Relaxed structures: Pmn21 Cu2ZnSiS4(010) on Fm-3m PbS(111)

2 cells of Cu2ZnSiS4(010) on 6 of PbS(111), with [100] along [1-21]; the film is strained by +3.4% and +0.0% in the plane and −1.1% along its normal. The learned potential PET-MAD placed the film on the substrate, for up to three pairs of terminations. DFT then relaxed up to 6 Å on each side of the interface, with the rest of the substrate held and the rest of the film rigid, and the same atoms of each slab alone.

The strained slab of Pmn21 Cu2ZnSiS4(010) alone (24 Cu, 48 S, 12 Si and 12 Zn atoms), relaxed in r2SCAN+rVV10:
96
Lattice="0 7.2804 0 -12.6099 0 0 0 0 30.24" pbc="T T F"
S -8.617 5.691 6.649
S -2.312 5.691 6.649
S -8.617 1.874 6.65
S -2.312 1.874 6.65
Cu -10.737 1.926 7.267
Cu -4.432 1.926 7.267
Cu -10.737 5.638 7.266
Cu -4.432 5.638 7.266
S -12.036 0.141 7.596
S -5.731 0.141 7.596
Si -7.924 0.142 7.7
Si -1.619 0.142 7.7
Zn -7.925 3.783 7.83
Zn -1.62 3.783 7.83
S -11.813 3.782 7.892
S -5.508 3.782 7.892
Zn -10.99 0.142 9.728
S -8.613 0.141 9.74
Zn -4.685 0.142 9.728
S -2.308 0.141 9.74
Si -11.032 3.782 9.9
Si -4.727 3.782 9.9
S -8.872 3.782 9.973
S -2.567 3.782 9.973
S -11.803 2.04 10.911
Cu -7.787 1.953 10.869
S -5.498 2.04 10.911
Cu -1.482 1.953 10.869
S -11.803 5.525 10.91
S -5.498 5.525 10.91
Cu -7.788 5.61 10.87
Cu -1.483 5.61 10.87
S -8.652 1.865 13.009
S -2.347 1.865 13.009
S -8.654 5.694 13.011
S -2.349 5.694 13.011
Cu -10.961 1.973 13.056
Cu -4.656 1.973 13.056
Cu -10.966 5.584 13.054
Cu -4.661 5.584 13.054
S -12.026 0.14 13.968
Si -7.882 0.139 14.049
S -5.721 0.14 13.968
Si -1.577 0.139 14.049
S -11.806 3.779 14.193
Zn -7.891 3.779 14.167
S -5.501 3.779 14.193
Zn -1.586 3.779 14.167
S -8.653 0.141 16.044
S -2.348 0.141 16.044
Zn -11.041 0.14 16.076
Zn -4.736 0.14 16.076
Si -11.039 3.781 16.19
Si -4.734 3.781 16.19
S -8.877 3.781 16.273
S -2.571 3.781 16.273
Cu -7.81 1.945 17.186
Cu -1.505 1.945 17.186
S -11.805 2.055 17.23
S -5.5 2.055 17.23
S -11.808 5.506 17.229
S -5.503 5.506 17.229
Cu -7.811 5.617 17.185
Cu -1.506 5.617 17.185
S -8.65 1.885 19.327
S -2.345 1.885 19.327
S -8.651 5.685 19.328
S -2.346 5.685 19.328
Cu -10.943 1.976 19.371
Cu -4.638 1.976 19.371
Cu -10.946 5.587 19.368
Cu -4.641 5.587 19.368
S -12.021 0.142 20.26
Si -7.873 0.144 20.335
S -5.716 0.142 20.26
Si -1.568 0.144 20.335
S -11.772 3.784 20.5
Zn -7.844 3.785 20.512
S -5.467 3.784 20.5
Zn -1.539 3.785 20.512
S -8.659 0.144 22.333
S -2.354 0.144 22.333
Zn -11.077 0.148 22.408
Zn -4.772 0.148 22.408
Si -11.068 3.786 22.542
Si -4.763 3.786 22.542
S -8.885 3.783 22.649
S -2.58 3.783 22.649
Cu -7.569 2 22.946
Cu -1.264 2 22.946
Cu -7.573 5.566 22.943
Cu -1.268 5.566 22.943
S -11.768 2.059 23.588
S -5.463 2.059 23.588
S -11.77 5.513 23.583
S -5.465 5.513 23.583
